Relaxed point defects in MgZrO3 (R3c)

Each is one defect in a periodic cell, named by the atoms that it adds and removes. Nearby atoms may have rearranged, and its site needn't be the most stable one. Unless it was free, the lattice is the bulk crystal's, which may come from another functional.

F in place of one O atom (FMg16O47Zr16, charge -1), loosely relaxed in r2SCAN:
80
Lattice="-5.288 -9.1591 0 -10.576 0 0 -5.288 -3.053 -9.491" pbc="T T T"
Mg -15.801 -12.183 -9.464
Mg -13.234 -7.65 -9.484
Mg -7.936 -7.629 -9.477
Zr -18.477 -10.689 -8.872
Zr -15.883 -6.089 -8.851
Zr -10.597 -6.097 -8.843
Zr -13.064 -10.751 -8.643
O -6.856 -3.407 -8.21
O -9.724 -10.854 -8.041
O -17.707 -9.036 -7.962
O -12.403 -8.836 -8.01
O -14.842 -7.611 -7.974
O -9.529 -7.632 -7.985
O -7.144 -6.325 -7.97
O -12.417 -6.182 -7.958
O -9.79 -4.456 -7.961
O -15.03 -4.442 -8.047
O -12.14 -3.035 -7.986
O -15.013 -10.845 -7.94
Mg -10.592 -9.16 -7.199
Mg -15.844 -9.162 -7.115
Mg -7.96 -4.668 -7.114
Mg -13.25 -4.53 -7.093
Zr -5.419 -3.059 -6.66
Zr -7.948 -7.675 -6.461
Zr -13.217 -7.617 -6.498
Zr -10.575 -3.046 -6.469
O -16.667 -10.535 -5.597
O -9.056 -9.204 -5.615
O -14.268 -9.138 -5.598
O -11.384 -7.877 -5.563
O -16.681 -7.78 -5.596
O -14.027 -5.952 -5.614
O -8.758 -6.01 -5.601
O -11.628 -4.572 -5.612
O -6.399 -4.602 -5.62
O -14.058 -3.195 -5.62
O -8.738 -3.209 -5.596
F -11.344 -10.72 -5.16
Mg -5.295 -6.086 -4.754
Mg -10.603 -6.084 -4.722
Mg -2.682 -1.561 -4.746
Mg -8.002 -1.523 -4.692
Zr -15.895 -9.143 -4.09
Zr -13.251 -4.55 -4.134
Zr -7.918 -4.599 -4.097
Zr -10.52 -9.073 -3.989
O -12.161 -6.091 -3.258
O -12.43 -2.903 -3.264
O -12.396 -9.305 -3.217
O -7.146 -9.273 -3.219
O -15.074 -7.483 -3.231
O -9.727 -7.445 -3.194
O -6.884 -6.111 -3.204
O -9.776 -4.719 -3.237
O -4.506 -4.723 -3.235
O -7.169 -2.936 -3.19
O -9.521 -1.504 -3.242
O -4.22 -1.505 -3.201
Mg -13.205 -7.618 -2.388
Mg -10.585 -3.046 -2.393
Mg -5.28 -3.04 -2.373
Mg -7.918 -7.618 -2.226
Zr -10.542 -6.076 -1.69
Zr -5.279 -6.091 -1.721
Zr -7.921 -1.541 -1.707
Zr -2.636 -1.515 -1.7
O -11.325 -1.708 -0.96
O -13.995 -9.006 -0.902
O -11.593 -7.631 -0.879
O -14.002 -6.24 -0.874
O -11.387 -4.428 -0.862
O -6.08 -4.419 -0.868
O -8.974 -3.063 -0.861
O -3.692 -3.051 -0.856
O -6.073 -1.656 -0.857
O -8.702 -9.036 -0.843
O -6.309 -7.607 -0.812
O -8.741 -6.255 -0.811
Mg -10.546 -0.045 -0.078

F in place of one O atom (FMg38O113Zr38, charge +1), loosely relaxed in r2SCAN:
190
Lattice="7.932 10.6856 4.7455 13.22 -1.5265 -4.7455 -5.288 12.2121 -4.7455" pbc="T T T"
O 8.759 9.277 -7.99
O 6.353 10.681 -7.981
O 8.716 12.056 -7.961
Mg 7.962 13.781 -7.171
Mg 10.64 9.126 -7.113
Mg 5.275 9.156 -7.113
Zr 8.006 10.541 -6.574
Zr 10.575 6.094 -6.471
Zr 2.642 10.685 -6.471
Zr 10.575 15.26 -6.468
O 12.428 3.196 -5.607
O 9.531 4.576 -5.604
O 7.14 5.95 -5.605
O 12.422 5.958 -5.611
O 4.505 7.781 -5.611
O 9.787 7.78 -5.62
O 1.595 9.159 -5.611
O 6.898 9.154 -5.619
O 12.173 9.162 -5.611
O -0.8 10.536 -5.609
O 4.495 10.539 -5.613
O 9.778 10.533 -5.619
F 7.06 12.296 -5.613
O 1.851 12.354 -5.604
O 12.419 12.356 -5.607
O 4.243 13.727 -5.602
O 9.461 13.711 -5.628
O 7.134 15.057 -5.599
O 12.409 15.111 -5.606
O 9.776 16.922 -5.603
O 12.165 18.316 -5.609
Mg 7.924 16.81 -4.751
Mg 10.582 3.047 -4.738
Mg 2.651 7.631 -4.739
Mg 7.942 7.615 -4.726
Mg 13.227 7.635 -4.744
Mg -0.004 12.208 -4.738
Mg 5.208 12.199 -4.678
Mg 10.567 12.207 -4.746
Mg 13.205 16.783 -4.737
Zr 10.569 -0.008 -4.105
Zr 7.934 4.57 -4.095
Zr 13.221 4.592 -4.107
Zr 5.29 9.149 -4.098
Zr 10.583 9.147 -4.091
Zr 0.013 9.163 -4.096
Zr -2.641 13.73 -4.1
Zr 2.625 13.747 -4.095
Zr 13.215 13.731 -4.094
Zr 10.575 18.315 -4.094
Zr 15.849 18.265 -4.134
Zr 7.977 13.819 -4.035
O 6.081 10.841 -3.262
O 8.962 12.215 -3.268
O 6.106 13.576 -3.267
O 8.732 -0.153 -3.237
O 11.384 1.639 -3.212
O 6.078 1.667 -3.235
O 8.993 3.045 -3.231
O 3.694 3.056 -3.232
O 14.28 3.072 -3.245
O 6.092 4.425 -3.232
O 11.387 4.411 -3.226
O 8.73 6.241 -3.234
O 3.444 6.251 -3.237
O 14.017 6.254 -3.239
O 1.058 7.636 -3.24
O 6.344 7.633 -3.238
O 11.627 7.627 -3.239
O -1.833 8.994 -3.241
O 3.453 9.013 -3.237
O 8.736 9.003 -3.241
O 14.018 9.01 -3.238
O 0.795 10.834 -3.234
O 11.362 10.831 -3.243
O 16.661 10.827 -3.237
O -1.595 12.21 -3.235
O 3.689 12.224 -3.229
O 14.271 12.215 -3.234
O 0.791 13.593 -3.233
O 11.358 13.595 -3.249
O 16.67 13.584 -3.238
O -1.865 15.398 -3.225
O 3.441 15.407 -3.236
O 8.764 15.428 -3.221
O 14.012 15.406 -3.236
O 1.051 16.79 -3.235
O 6.358 16.78 -3.25
O 11.634 16.801 -3.231
O 16.915 16.785 -3.24
O 3.446 18.164 -3.237
O 8.729 18.168 -3.235
O 14.028 18.172 -3.236
O 11.367 19.987 -3.236
Mg 7.928 1.518 -2.366
Mg 0.005 6.107 -2.372
Mg 5.292 6.102 -2.363
Mg 10.579 6.095 -2.364
Mg 15.863 6.1 -2.365
Mg 2.646 10.686 -2.363
Mg 7.93 10.681 -2.379
Mg 13.218 10.684 -2.368
Mg -0.007 15.266 -2.361
Mg 5.295 15.26 -2.375
Mg 15.864 15.253 -2.363
Mg 7.933 19.849 -2.37
Mg 10.607 15.275 -2.341
Zr 10.566 3.042 -1.722
Zr -0.003 3.057 -1.733
Zr 5.286 3.05 -1.725
Zr 2.648 7.631 -1.725
Zr 7.936 7.628 -1.722
Zr 13.222 7.632 -1.726
Zr 18.505 7.622 -1.728
Zr 0.005 12.218 -1.719
Zr 5.293 12.207 -1.711
Zr 10.578 12.21 -1.73
Zr 15.867 12.205 -1.724
Zr 2.65 16.776 -1.731
Zr 7.933 16.814 -1.706
Zr 13.233 16.791 -1.723
Zr 5.292 21.367 -1.729
O 1.845 0.138 -0.859
O 4.231 1.53 -0.857
O 1.834 2.897 -0.855
O 7.136 2.901 -0.864
O 4.492 4.718 -0.859
O 9.788 4.713 -0.859
O 1.596 6.11 -0.868
O 6.882 6.108 -0.862
O 12.167 6.106 -0.871
O 4.488 7.477 -0.86
O 9.778 7.475 -0.86
O 15.061 7.477 -0.862
O 1.857 9.305 -0.866
O 7.138 9.304 -0.873
O 12.425 9.304 -0.867
O 17.717 9.295 -0.863
O 4.245 10.688 -0.864
O 9.524 10.69 -0.876
O 14.811 10.686 -0.864
O 1.848 12.064 -0.862
O 7.138 12.066 -0.873
O 12.413 12.065 -0.867
O 17.711 12.057 -0.855
O 4.501 13.883 -0.875
O 9.786 13.884 -0.872
O 15.075 13.876 -0.861
O 1.59 15.267 -0.861
O 6.891 15.265 -0.881
O 12.175 15.27 -0.862
O 4.495 16.643 -0.871
O 9.779 16.646 -0.859
O 1.845 18.453 -0.864
O 7.135 18.47 -0.864
O 4.237 19.842 -0.87
O 1.846 21.215 -0.864
Mg 2.64 4.577 0.006
Mg 7.932 4.58 0.005
Mg 5.291 9.152 0.005
Mg 10.575 9.157 0.001
Mg 15.861 9.154 0.005
Mg 2.648 13.738 0.008
Mg 7.938 13.739 0.005
Mg 13.222 13.736 0.008
Mg 5.293 18.316 0.007
Zr 5.288 6.099 0.649
Zr 7.933 10.684 0.64
Zr 13.219 10.684 0.647
Zr 5.29 15.264 0.642
Zr 10.579 6.101 0.65
Zr 2.643 10.682 0.651
Zr 10.579 15.266 0.652
O 3.447 5.943 1.525
O 6.082 7.771 1.508
O 11.371 7.773 1.508
O 3.695 9.158 1.509
O 8.984 9.163 1.504
O 14.271 9.164 1.51
O 6.092 10.531 1.508
O 11.375 10.534 1.51
O 8.725 12.355 1.506
O 6.339 13.74 1.5
O 8.734 15.116 1.506
O 6.086 16.931 1.506
Mg 7.935 7.631 2.361
Mg 5.291 12.208 2.372
Mg 10.573 12.209 2.377
O 6.876 12.219 3.873
Mg 7.917 10.693 4.692

One interstitial Cu atom (CuMg16O48Zr16, charge +1), loosely relaxed in r2SCAN:
81
Lattice="-5.288 -9.1591 0 -10.576 0 0 -5.288 -3.053 -9.491" pbc="T T T"
Mg -13.233 -7.635 -9.465
Mg -7.958 -7.633 -9.473
Mg -10.595 -3.077 -9.463
Zr -18.496 -10.688 -8.859
Zr -13.266 -10.677 -8.871
Zr -15.885 -6.138 -8.859
Zr -10.601 -6.114 -8.709
O -9.82 -10.787 -8.074
O -15.064 -4.431 -8.062
O -6.94 -3.097 -8.062
O -15.086 -10.845 -7.977
O -17.728 -9.028 -7.976
O -12.462 -9.028 -7.977
O -14.837 -7.638 -7.973
O -7.133 -6.272 -7.962
O -12.196 -3.049 -7.952
O -9.533 -7.645 -7.943
O -12.46 -6.261 -7.936
O -9.795 -4.434 -7.938
Mg -15.881 -9.172 -7.104
Mg -10.608 -9.144 -7.107
Mg -13.253 -4.583 -7.105
Mg -7.952 -4.605 -7.101
Zr -5.338 -3.004 -6.736
Zr -7.937 -7.662 -6.458
Zr -13.253 -7.647 -6.454
Zr -10.584 -3.052 -6.456
O -11.394 -10.541 -5.665
O -16.676 -10.556 -5.597
O -14.297 -9.17 -5.6
O -9 -9.18 -5.6
O -16.679 -7.816 -5.597
O -11.397 -7.79 -5.607
O -14.044 -5.966 -5.582
O -8.721 -5.976 -5.599
O -11.635 -4.591 -5.598
O -6.321 -4.567 -5.623
O -14.085 -3.198 -5.623
O -8.731 -3.211 -5.595
Mg -13.225 -10.685 -4.759
Mg -15.891 -6.177 -4.741
Mg -10.573 -6.135 -4.735
Mg -2.655 -1.544 -4.748
Cu -5.174 -3.39 -4.34
Zr -15.879 -9.191 -4.089
Zr -10.591 -9.169 -4.106
Zr -13.176 -4.619 -4.098
Zr -7.968 -4.594 -4.094
O -12.428 -9.337 -3.242
O -7.163 -9.329 -3.242
O -15.097 -7.509 -3.228
O -9.797 -7.507 -3.241
O -12.171 -6.137 -3.233
O -6.874 -6.088 -3.235
O -9.796 -4.748 -3.236
O -12.455 -2.925 -3.241
O -7.081 -2.939 -3.21
O -9.526 -1.56 -3.243
O -4.3 -1.585 -3.215
O -4.438 -4.741 -3.107
Mg -13.24 -7.655 -2.379
Mg -7.943 -7.642 -2.39
Mg -10.597 -3.073 -2.372
Mg -5.314 -3.03 -2.042
Zr -10.593 -6.127 -1.72
Zr -5.3 -6.129 -1.686
Zr -7.958 -1.537 -1.722
Zr -2.662 -1.531 -1.721
O -14.022 -9.017 -0.895
O -8.77 -9.026 -0.881
O -11.64 -7.652 -0.857
O -6.379 -7.658 -0.894
O -14.02 -6.261 -0.864
O -8.742 -6.258 -0.87
O -11.391 -4.453 -0.865
O -8.992 -3.077 -0.877
O -11.388 -1.704 -0.899
O -6.073 -4.46 -0.776
O -3.716 -3.012 -0.771
O -6.145 -1.696 -0.772
Mg -15.879 -9.181 -0.134

One interstitial Cu atom (CuMg16O48Zr16, charge +3, atomic moments summing to 1.9 μB), loosely relaxed in r2SCAN:
81
Lattice="-5.288 -9.1591 0 -10.576 0 0 -5.288 -3.053 -9.491" pbc="T T T"
Mg -13.205 -7.625 -9.472
Mg -7.953 -7.627 -9.472
Mg -10.574 -3.078 -9.472
Zr -18.459 -10.659 -8.888
Zr -13.271 -10.659 -8.888
Zr -15.867 -6.167 -8.891
Zr -10.578 -6.11 -8.697
O -9.808 -10.764 -8.1
O -14.994 -4.45 -8.101
O -6.933 -3.115 -8.1
O -15.081 -10.843 -7.987
O -17.711 -9.002 -7.987
O -14.803 -7.643 -7.988
O -12.429 -9.078 -7.927
O -9.492 -7.618 -7.931
O -12.43 -6.295 -7.93
O -7.081 -6.229 -7.927
O -9.814 -4.414 -7.931
O -12.224 -3.02 -7.926
Mg -15.864 -9.163 -7.116
Mg -10.554 -9.12 -7.123
Mg -13.198 -4.623 -7.122
Mg -7.984 -4.584 -7.126
Zr -5.29 -3.057 -6.92
Zr -13.258 -7.654 -6.456
Zr -7.9 -7.658 -6.457
Zr -10.575 -3.016 -6.456
O -16.671 -10.523 -5.603
O -14.285 -9.178 -5.603
O -9.003 -9.166 -5.596
O -16.643 -7.784 -5.602
O -11.383 -7.838 -5.598
O -14.013 -5.945 -5.595
O -8.68 -5.943 -5.6
O -11.67 -4.548 -5.599
O -8.718 -3.216 -5.597
O -11.307 -10.733 -5.525
O -6.205 -4.428 -5.522
O -14.215 -3.168 -5.525
Mg -18.496 -10.678 -4.755
Mg -13.238 -10.682 -4.755
Mg -15.863 -6.127 -4.754
Mg -10.578 -6.109 -4.76
Cu -5.289 -3.056 -4.346
Zr -15.865 -9.162 -4.103
Zr -10.57 -9.081 -4.085
Zr -13.152 -4.628 -4.087
Zr -8.005 -4.619 -4.09
O -7.167 -9.336 -3.257
O -15.076 -7.45 -3.256
O -4.54 -4.561 -3.258
O -6.967 -2.953 -3.259
O -4.363 -1.656 -3.259
O -9.489 -1.544 -3.257
O -12.402 -9.332 -3.249
O -9.764 -7.459 -3.243
O -12.154 -6.138 -3.244
O -6.874 -6.079 -3.249
O -9.812 -4.73 -3.245
O -12.454 -2.917 -3.25
Mg -13.231 -7.641 -2.397
Mg -7.924 -7.643 -2.397
Mg -10.576 -3.047 -2.396
Mg -5.289 -3.056 -1.975
Zr -10.578 -6.107 -1.708
Zr -5.312 -6.123 -1.716
Zr -7.934 -1.505 -1.719
Zr -2.624 -1.543 -1.718
O -14.002 -8.995 -0.918
O -8.759 -9.031 -0.917
O -11.622 -7.646 -0.867
O -6.367 -7.635 -0.919
O -14.017 -6.224 -0.917
O -8.725 -6.247 -0.867
O -11.388 -4.437 -0.867
O -8.957 -3.074 -0.917
O -11.364 -1.699 -0.919
O -6.046 -4.47 -0.764
O -3.689 -3.004 -0.763
O -6.137 -1.696 -0.762
Mg -15.864 -9.163 -0.25

One interstitial Cu atom (CuMg16O48Zr16, charge -1), loosely relaxed in r2SCAN:
81
Lattice="-5.288 -9.1591 0 -10.576 0 0 -5.288 -3.053 -9.491" pbc="T T T"
Mg -13.248 -7.645 -9.483
Mg -10.59 -3.05 -9.474
Mg -5.302 -3.049 -9.458
Zr -13.236 -10.692 -8.854
Zr -15.896 -6.135 -8.865
Zr -18.528 -10.708 -8.817
Zr -10.602 -6.127 -8.681
O -7.188 -6.336 -8.07
O -15.069 -10.834 -7.976
O -9.786 -10.846 -7.992
O -17.728 -9.05 -7.969
O -12.453 -9.016 -7.983
O -14.85 -7.652 -7.983
O -9.564 -7.692 -7.958
O -12.473 -6.259 -7.954
O -15.063 -4.486 -8.014
O -12.121 -3.065 -8.028
O -6.91 -3.057 -8.019
O -9.795 -4.427 -7.948
Mg -7.949 -4.602 -7.258
Mg -13.207 -4.562 -7.158
Mg -15.887 -9.184 -7.106
Mg -10.604 -9.23 -7.102
Zr -13.238 -7.654 -6.469
Zr -7.96 -7.634 -6.491
Zr -5.278 -3.153 -6.48
Zr -10.606 -3.065 -6.456
O -6.55 -4.868 -5.904
O -13.808 -3.102 -5.833
O -16.624 -10.535 -5.591
O -11.384 -10.529 -5.644
O -14.277 -9.16 -5.587
O -8.988 -9.158 -5.594
O -16.695 -7.855 -5.627
O -11.416 -7.791 -5.603
O -14.041 -5.982 -5.635
O -8.86 -6.04 -5.616
O -11.623 -4.596 -5.634
O -8.736 -3.183 -5.608
Mg -15.931 -6.19 -4.901
Mg -18.479 -10.664 -4.778
Mg -10.67 -6.109 -4.711
Mg -7.92 -1.531 -4.75
Zr -7.961 -4.628 -4.233
Zr -13.364 -4.496 -4.199
Zr -15.854 -9.164 -4.079
Zr -10.593 -9.182 -4.117
Cu -5.336 -3.727 -4.109
O -15.083 -7.452 -3.261
O -12.212 -6.067 -3.251
O -6.835 -6.069 -3.255
O -9.764 -4.746 -3.263
O -12.454 -2.86 -3.267
O -12.436 -9.336 -3.227
O -7.133 -9.27 -3.237
O -9.812 -7.506 -3.237
O -7.093 -2.973 -3.188
O -9.529 -1.554 -3.241
O -4.273 -1.501 -3.156
O -4.233 -4.618 -2.671
Mg -13.233 -7.607 -2.368
Mg -7.949 -7.606 -2.37
Mg -10.602 -3.092 -2.409
Mg -5.254 -2.932 -1.976
Zr -10.618 -6.117 -1.763
Zr -5.293 -6.088 -1.686
Zr -7.973 -1.538 -1.714
Zr -2.617 -1.504 -1.729
O -14.041 -9.044 -0.867
O -8.746 -9.009 -0.866
O -11.638 -7.636 -0.879
O -6.361 -7.644 -0.859
O -8.749 -6.254 -0.887
O -11.4 -4.435 -0.906
O -9.007 -3.081 -0.872
O -11.364 -1.671 -0.872
O -14.034 -6.334 -0.801
O -6.167 -1.674 -0.752
O -6.082 -4.426 -0.738
O -3.695 -2.902 -0.685
Mg -2.685 -4.593 -0.05

One interstitial Cu atom (CuMg16O48Zr16, charge -3), loosely relaxed in r2SCAN:
81
Lattice="-5.288 -9.1591 0 -10.576 0 0 -5.288 -3.053 -9.491" pbc="T T T"
Mg -15.889 -12.178 -9.47
Mg -13.272 -7.627 -9.467
Mg -10.615 -12.158 -9.42
Zr -13.189 -10.695 -8.858
Zr -18.57 -10.684 -8.839
Zr -15.933 -6.102 -8.843
Zr -10.604 -6.119 -8.725
O -7.24 -6.329 -8.113
O -15.054 -10.828 -7.978
O -17.732 -9.04 -7.998
O -12.449 -9.011 -7.959
O -9.593 -7.694 -7.969
O -14.862 -7.624 -7.965
O -12.469 -6.257 -7.965
O -15.063 -4.477 -7.986
O -9.789 -4.417 -7.975
O -6.905 -3.053 -7.976
O -12.12 -3.046 -8.038
O -9.789 -10.86 -7.937
Mg -7.967 -4.602 -7.194
Mg -13.187 -4.548 -7.164
Mg -15.894 -9.184 -7.133
Mg -10.6 -9.247 -7.089
Zr -13.207 -7.663 -6.465
Zr -7.988 -7.631 -6.52
Zr -10.557 -3.051 -6.468
Zr -5.245 -3.181 -6.352
O -6.465 -4.924 -5.972
O -13.765 -3.095 -5.841
O -16.701 -7.881 -5.696
O -13.973 -5.977 -5.667
O -8.796 -6.018 -5.665
O -11.537 -4.61 -5.664
O -11.395 -10.555 -5.593
O -16.623 -10.534 -5.602
O -14.274 -9.155 -5.585
O -9.003 -9.157 -5.598
O -11.382 -7.787 -5.607
O -8.706 -3.208 -5.61
Mg -15.861 -6.262 -5.033
Mg -18.49 -10.662 -4.783
Mg -10.541 -6.088 -4.7
Mg -7.963 -1.542 -4.697
Zr -7.706 -4.623 -4.156
Zr -13.204 -4.502 -4.2
Zr -10.635 -9.175 -4.092
Zr -15.911 -9.142 -4.088
Cu -5.165 -4.109 -3.962
O -15.09 -7.418 -3.356
O -7.05 -6.347 -3.285
O -12.129 -6.114 -3.278
O -12.39 -2.832 -3.268
O -12.471 -9.252 -3.209
O -7.175 -9.317 -3.244
O -9.818 -7.544 -3.212
O -9.696 -4.75 -3.212
O -9.628 -1.471 -3.197
O -4.303 -1.502 -3.164
O -7.322 -2.758 -3.133
O -3.895 -4.679 -2.603
Mg -13.276 -7.544 -2.351
Mg -10.552 -3.097 -2.407
Mg -8.005 -7.704 -2.314
Mg -5.409 -2.889 -2.08
Zr -5.393 -5.971 -1.914
Zr -10.596 -6.093 -1.779
Zr -8.017 -1.496 -1.685
Zr -2.641 -1.549 -1.735
O -14.105 -8.99 -0.861
O -8.75 -9.038 -0.858
O -11.644 -7.61 -0.872
O -6.393 -7.612 -0.855
O -11.417 -4.417 -0.915
O -14.096 -6.355 -0.795
O -8.782 -6.252 -0.827
O -6.127 -4.387 -0.754
O -9.047 -3.048 -0.83
O -11.405 -1.646 -0.827
O -6.186 -1.632 -0.752
O -3.762 -2.908 -0.725
Mg -2.735 -4.616 -0.138

One interstitial Cu atom (CuMg16O48Zr16, charge -2, atomic moments summing to 0.7 μB), loosely relaxed in r2SCAN:
81
Lattice="-5.288 -9.1591 0 -10.576 0 0 -5.288 -3.053 -9.491" pbc="T T T"
Mg -15.886 -12.181 -9.464
Mg -13.267 -7.625 -9.474
Mg -10.607 -12.174 -9.434
Zr -13.21 -10.686 -8.858
Zr -18.562 -10.691 -8.827
Zr -15.929 -6.116 -8.845
Zr -10.61 -6.117 -8.722
O -7.242 -6.341 -8.124
O -15.057 -10.83 -7.976
O -17.737 -9.045 -7.992
O -12.447 -9.009 -7.971
O -9.599 -7.692 -7.975
O -14.861 -7.63 -7.965
O -12.472 -6.255 -7.962
O -15.07 -4.478 -7.998
O -9.804 -4.419 -7.97
O -6.914 -3.055 -7.997
O -12.137 -3.044 -8.002
O -9.794 -10.869 -7.939
Mg -7.975 -4.619 -7.231
Mg -15.897 -9.184 -7.127
Mg -10.602 -9.241 -7.092
Mg -13.215 -4.554 -7.144
Zr -13.216 -7.663 -6.468
Zr -7.983 -7.638 -6.524
Zr -10.559 -3.053 -6.459
Zr -5.309 -3.173 -6.403
O -6.48 -4.931 -6.001
O -13.846 -3.134 -5.776
O -16.707 -7.881 -5.68
O -8.796 -6.015 -5.663
O -16.634 -10.545 -5.597
O -11.407 -10.541 -5.608
O -14.28 -9.154 -5.584
O -9.004 -9.16 -5.603
O -11.388 -7.781 -5.605
O -13.99 -5.978 -5.644
O -11.552 -4.604 -5.64
O -8.696 -3.199 -5.617
Mg -15.88 -6.255 -5.008
Mg -18.502 -10.673 -4.778
Mg -10.542 -6.099 -4.704
Mg -7.954 -1.531 -4.692
Zr -7.75 -4.603 -4.202
Zr -13.182 -4.539 -4.165
Zr -15.899 -9.151 -4.089
Zr -10.626 -9.173 -4.104
Cu -5.156 -3.999 -4.019
O -15.089 -7.424 -3.328
O -6.971 -6.257 -3.276
O -12.135 -6.122 -3.267
O -12.395 -2.847 -3.263
O -12.457 -9.275 -3.206
O -7.166 -9.302 -3.243
O -9.805 -7.536 -3.222
O -9.693 -4.754 -3.232
O -9.604 -1.486 -3.203
O -4.291 -1.515 -3.18
O -7.295 -2.799 -3.122
O -3.971 -4.655 -2.622
Mg -10.55 -3.102 -2.407
Mg -7.978 -7.668 -2.342
Mg -13.258 -7.575 -2.347
Mg -5.38 -2.863 -2.056
Zr -10.583 -6.102 -1.767
Zr -5.353 -6.017 -1.834
Zr -8.017 -1.508 -1.676
Zr -2.628 -1.532 -1.735
O -14.09 -8.992 -0.859
O -8.739 -9.022 -0.864
O -11.641 -7.612 -0.864
O -6.364 -7.607 -0.852
O -11.412 -4.429 -0.923
O -14.095 -6.349 -0.799
O -8.76 -6.252 -0.843
O -6.121 -4.387 -0.788
O -9.046 -3.057 -0.834
O -11.395 -1.652 -0.836
O -3.755 -2.895 -0.724
O -6.189 -1.628 -0.743
Mg -2.725 -4.606 -0.129

One interstitial Cu atom (CuMg16O48Zr16, atomic moments summing to 0.8 μB), loosely relaxed in r2SCAN:
81
Lattice="-5.288 -9.1591 0 -10.576 0 0 -5.288 -3.053 -9.491" pbc="T T T"
Mg -13.237 -7.641 -9.474
Mg -7.954 -7.638 -9.488
Mg -10.589 -3.06 -9.478
Zr -18.507 -10.694 -8.846
Zr -13.242 -10.689 -8.846
Zr -15.882 -6.125 -8.848
Zr -10.592 -6.111 -8.714
O -15.075 -10.836 -7.972
O -9.788 -10.782 -8.035
O -17.724 -9.03 -7.981
O -12.46 -9.01 -7.986
O -9.541 -7.655 -7.954
O -14.841 -7.64 -7.972
O -12.455 -6.258 -7.951
O -7.147 -6.28 -7.984
O -15.052 -4.453 -8.039
O -9.773 -4.434 -7.95
O -12.136 -3.06 -8.022
O -6.909 -3.066 -8.017
Mg -13.215 -4.566 -7.155
Mg -15.881 -9.175 -7.102
Mg -10.613 -9.163 -7.109
Mg -7.928 -4.588 -7.126
Zr -5.258 -3.035 -6.598
Zr -7.951 -7.652 -6.472
Zr -13.251 -7.641 -6.461
Zr -10.594 -3.063 -6.466
O -13.841 -3.146 -5.789
O -11.403 -10.487 -5.665
O -6.41 -4.722 -5.69
O -16.641 -10.552 -5.593
O -14.284 -9.16 -5.59
O -8.994 -9.165 -5.595
O -16.694 -7.853 -5.608
O -11.409 -7.776 -5.611
O -14.067 -5.965 -5.6
O -8.788 -6.004 -5.599
O -11.612 -4.611 -5.627
O -8.735 -3.216 -5.6
Mg -18.5 -10.68 -4.761
Mg -15.914 -6.236 -4.78
Mg -7.928 -1.538 -4.762
Mg -10.635 -6.132 -4.72
Cu -5.41 -3.651 -4.254
Zr -13.257 -4.534 -4.176
Zr -15.866 -9.201 -4.08
Zr -10.597 -9.185 -4.115
Zr -8.007 -4.635 -4.131
O -12.439 -9.337 -3.233
O -7.143 -9.305 -3.233
O -15.102 -7.499 -3.239
O -9.817 -7.499 -3.241
O -12.206 -6.078 -3.249
O -6.881 -6.099 -3.23
O -9.811 -4.739 -3.238
O -7.104 -2.967 -3.215
O -12.456 -2.894 -3.247
O -9.523 -1.571 -3.239
O -4.269 -1.517 -3.175
O -4.405 -4.721 -2.994
Mg -13.241 -7.622 -2.387
Mg -7.962 -7.636 -2.369
Mg -10.605 -3.076 -2.367
Mg -5.265 -2.987 -2.045
Zr -10.612 -6.115 -1.736
Zr -5.31 -6.124 -1.672
Zr -7.962 -1.533 -1.715
Zr -2.639 -1.512 -1.716
O -14.035 -9.027 -0.881
O -8.755 -9.015 -0.865
O -6.374 -7.661 -0.869
O -11.645 -7.642 -0.879
O -8.755 -6.258 -0.873
O -11.393 -4.438 -0.868
O -8.991 -3.074 -0.871
O -11.371 -1.685 -0.882
O -14.029 -6.276 -0.85
O -6.07 -4.444 -0.772
O -3.697 -2.99 -0.759
O -6.139 -1.69 -0.782
Mg -0.016 -0.01 -0.026

One interstitial Cu atom (CuMg16O48Zr16, charge +2, atomic moments summing to 1 μB), loosely relaxed in r2SCAN:
81
Lattice="-5.288 -9.1591 0 -10.576 0 0 -5.288 -3.053 -9.491" pbc="T T T"
Mg -13.228 -7.642 -9.465
Mg -7.957 -7.64 -9.46
Mg -10.588 -3.095 -9.465
Zr -18.474 -10.682 -8.87
Zr -13.276 -10.674 -8.887
Zr -15.878 -6.151 -8.868
Zr -10.607 -6.123 -8.689
O -9.816 -10.78 -8.105
O -15.049 -4.435 -8.074
O -6.956 -3.122 -8.081
O -15.09 -10.855 -7.982
O -17.72 -9.021 -7.973
O -12.466 -9.044 -7.97
O -14.831 -7.641 -7.977
O -9.517 -7.637 -7.926
O -12.463 -6.273 -7.927
O -7.105 -6.252 -7.93
O -9.818 -4.436 -7.928
O -12.223 -3.047 -7.925
Mg -15.874 -9.174 -7.106
Mg -10.604 -9.142 -7.121
Mg -13.253 -4.604 -7.09
Mg -7.984 -4.601 -7.113
Zr -5.343 -3.002 -6.837
Zr -13.266 -7.652 -6.455
Zr -10.592 -3.045 -6.45
Zr -7.917 -7.671 -6.45
O -11.386 -10.56 -5.684
O -16.685 -10.548 -5.601
O -14.307 -9.176 -5.605
O -9 -9.184 -5.595
O -16.666 -7.798 -5.582
O -11.392 -7.788 -5.608
O -14.034 -5.965 -5.577
O -8.687 -5.955 -5.591
O -11.674 -4.564 -5.588
O -8.727 -3.227 -5.596
O -6.223 -4.448 -5.505
O -14.216 -3.195 -5.527
Mg -13.235 -10.682 -4.787
Mg -10.585 -6.113 -4.744
Mg -5.299 -6.144 -4.718
Mg -13.225 -1.548 -4.747
Cu -5.276 -3.099 -4.317
Zr -15.881 -9.191 -4.092
Zr -10.593 -9.121 -4.123
Zr -13.193 -4.643 -4.061
Zr -7.992 -4.618 -4.08
O -7.183 -9.352 -3.252
O -12.419 -9.346 -3.257
O -6.978 -2.955 -3.256
O -4.366 -1.661 -3.258
O -9.501 -1.571 -3.259
O -15.093 -7.514 -3.223
O -9.79 -7.495 -3.248
O -12.168 -6.152 -3.229
O -6.884 -6.093 -3.231
O -9.811 -4.746 -3.236
O -12.467 -2.931 -3.237
O -4.475 -4.722 -3.139
Mg -13.236 -7.667 -2.382
Mg -7.941 -7.656 -2.394
Mg -10.592 -3.069 -2.381
Mg -5.286 -3.102 -1.982
Zr -10.595 -6.129 -1.709
Zr -5.298 -6.145 -1.691
Zr -7.936 -1.533 -1.728
Zr -2.648 -1.549 -1.714
O -14.003 -9.03 -0.905
O -8.778 -9.043 -0.904
O -11.632 -7.666 -0.857
O -6.383 -7.671 -0.905
O -14.013 -6.262 -0.874
O -8.743 -6.263 -0.871
O -11.392 -4.453 -0.859
O -8.972 -3.082 -0.902
O -11.383 -1.711 -0.911
O -3.698 -3.019 -0.753
O -6.137 -1.72 -0.767
O -6.061 -4.488 -0.749
Mg -15.866 -9.188 -0.193
